Relaxed crystal structures

Mg2HgZnTe4 (I-42m), relaxed in r2SCAN:
{"group": "I-42m", "cell": {"a": 6.41, "c": 12.761}, "sites": [["Mg", "4d", 0, 0.5, 0.25], ["Hg", "2a", 0, 0, 0], ["Zn", "2b", 0, 0, 0.5], ["Te", "8i", 0.2367, 0.2367, 0.377]]}

Ca2HgZnSe4 (I-42m), relaxed in r2SCAN:
{"group": "I-42m", "cell": {"a": 6.207, "c": 12.609}, "sites": [["Ca", "4d", 0, 0.5, 0.25], ["Hg", "2a", 0, 0, 0], ["Zn", "2b", 0, 0, 0.5], ["Se", "8i", 0.2336, 0.2336, 0.3892]]}

Ca2HgZnTe4 (I-42m), relaxed in r2SCAN:
{"group": "I-42m", "cell": {"a": 6.601, "c": 13.864}, "sites": [["Ca", "4d", 0, 0.5, 0.25], ["Hg", "2a", 0, 0, 0], ["Zn", "2b", 0, 0, 0.5], ["Te", "8i", 0.2361, 0.2361, 0.3905]]}
